Relaxed structures: PbSnO3/YGa0.25In0.75O3 on PbSnO3(001)

Each layer is strained to the substrate's lattice, and an alloy is one ordered cell. In a superlattice, the layers' middles were held while the interfaces relaxed.

Bulk YGa0.25In0.75O3, strained in its (001) plane, started from a⁻a⁻c⁺ tilts (YGa0.25In0.75O3), relaxed in r2SCAN:
{"group": "P-1", "cell": {"a": 5.759, "b": 5.759, "c": 7.713, "alpha": 90.32, "beta": 90.97, "gamma": 90.0}, "sites": [["Ga", "1h", 0.5, 0.5, 0.5], ["In", "1a", 0, 0, 0], ["In", "1b", 0, 0, 0.5], ["In", "1e", 0.5, 0.5, 0], ["O", "2i", 0.0675, 0.8646, 0.7479], ["O", "2i", 0.1774, 0.322, 0.9398], ["O", "2i", 0.1986, 0.3227, 0.5626], ["O", "2i", 0.3192, 0.7988, 0.4379], ["O", "2i", 0.3224, 0.8213, 0.0643], ["O", "2i", 0.4401, 0.3735, 0.2638], ["Y", "2i", 0.0611, 0.5084, 0.2564], ["Y", "2i", 0.4452, 0.0054, 0.7432]]}

Bulk YGa0.25In0.75O3, strained in its (001) plane, started from a⁻a⁻c⁻ tilts (YGa0.25In0.75O3), relaxed in r2SCAN:
{"group": "P-1", "cell": {"a": 5.759, "b": 5.759, "c": 7.981, "alpha": 90.34, "beta": 90.75, "gamma": 90.0}, "sites": [["Ga", "1h", 0.5, 0.5, 0.5], ["In", "1a", 0, 0, 0], ["In", "1b", 0, 0, 0.5], ["In", "1e", 0.5, 0.5, 0], ["O", "2i", 0.0379, 0.8831, 0.7488], ["O", "2i", 0.1941, 0.6702, 0.4524], ["O", "2i", 0.2025, 0.2952, 0.9248], ["O", "2i", 0.3042, 0.2205, 0.5648], ["O", "2i", 0.3265, 0.8288, 0.0416], ["O", "2i", 0.4748, 0.6146, 0.7347], ["Y", "2i", 0.0699, 0.5016, 0.7127], ["Y", "2i", 0.4433, 0.9989, 0.7728]]}

A superlattice of the two layers (3 Ga, 10 In, 72 O, 11 Pb, 11 Sn and 13 Y atoms), relaxed in r2SCAN:
120
Lattice="5.759 0 0 0 5.759 0 -0.1387 0.424 47.4073" pbc="T T T"
O 3.928 0.969 0.143
O 4.799 3.877 0.176
O 0.333 5.674 2.007
Pb 2.892 0.169 2.074
O 2.53 2.659 2.056
Pb 5.733 2.927 2.093
O 4.195 1.291 3.808
O 4.461 4.162 3.794
Sn 2.876 2.887 4.075
Sn -0.003 5.754 4.074
O 1.363 1.486 4.396
O 1.51 4.376 4.366
Pb 2.822 0.116 6.098
O 3.246 2.804 6.099
Pb 0.046 2.992 6.098
O 5.389 5.672 6.102
O 1.3 1.577 7.831
O 1.579 4.456 7.831
Sn 2.88 2.88 8.125
Sn 0 5.759 8.125
O 4.18 1.303 8.418
O 4.459 4.182 8.418
Pb 5.709 2.81 10.156
O 2.51 2.909 10.156
Pb 2.929 5.69 10.156
O 0.37 5.788 10.156
O 4.18 1.303 11.894
O 4.459 4.182 11.894
Sn 2.88 2.88 12.187
Sn 0 5.759 12.187
O 1.3 1.577 12.48
O 1.579 4.456 12.48
Pb 0.05 2.949 14.218
O 3.249 2.85 14.218
O 5.389 5.73 14.218
Pb 2.83 5.828 14.218
O 1.339 1.548 15.938
O 1.543 4.426 15.92
Sn 2.872 2.894 16.241
Sn 0.009 5.766 16.244
O 4.219 1.351 16.543
O 4.444 4.209 16.534
Pb 5.677 2.824 18.211
O 2.477 2.933 18.278
Pb 2.943 5.739 18.267
O 0.406 5.79 18.275
O 4.15 1.3 19.919
O 4.516 4.178 19.886
Sn 2.906 2.952 20.28
Sn -0.006 5.783 20.294
O 1.351 1.568 20.694
O 1.75 4.643 20.731
O 3.397 2.616 22.227
O 5.063 5.753 22.219
Y 2.808 0.385 22.323
Pb 0.043 3.006 22.332
O 1.265 1.68 23.748
O 2.026 4.823 23.921
In 2.904 2.916 24.338
In 0.065 5.728 24.262
O 4.076 1.156 24.806
O 4.756 3.974 24.81
O 0.793 0.435 26.235
Y 2.939 5.484 26.224
Y 5.661 2.577 26.309
O 2.118 3.287 26.326
O 3.88 1.227 27.659
O 4.557 4.001 27.667
Ga 2.825 2.984 28.144
In -0.019 5.828 28.132
O 1.108 1.94 28.609
O 1.816 4.703 28.639
Y 2.795 0.477 30.008
O 3.557 2.658 29.955
Y -0.019 3.318 30.014
O 4.936 5.496 30.044
O 0.978 2.011 31.487
O 1.803 4.893 31.519
In 2.826 3.043 31.983
In -0.053 5.922 31.983
O 3.849 1.193 32.447
O 4.674 4.074 32.479
O 0.716 0.584 33.927
Y -0.096 2.761 33.963
O 2.086 3.422 34.018
Y 2.863 5.603 33.96
O 3.829 1.364 35.356
O 4.528 4.141 35.361
Ga 2.805 3.108 35.839
In -0.075 5.987 35.839
O 1.081 2.075 36.318
O 1.781 4.852 36.322
Y 2.746 0.612 37.718
O 3.523 2.794 37.661
Y -0.054 3.455 37.715
O 4.894 5.631 37.751
O 0.926 2.162 39.206
O 1.752 5.031 39.223
In 2.786 3.187 39.686
In -0.1 6.067 39.687
O 3.801 1.336 40.145
O 4.617 4.233 40.212
O 0.681 0.739 41.616
Y 5.634 2.91 41.669
O 2.059 3.568 41.713
Y 2.823 5.755 41.667
O 3.798 1.513 43.063
O 4.534 4.276 43.101
Ga 2.761 3.273 43.525
In -0.099 6.134 43.522
O 1.044 2.236 44.003
O 1.788 5.04 43.959
O 3.429 2.98 45.334
Y 2.677 0.793 45.399
Y -0.113 3.585 45.424
O 4.897 5.828 45.444
O 0.983 2.028 46.843
O 1.484 5.004 46.807
In 2.755 3.362 47.369
Sn 5.577 6.165 47.381
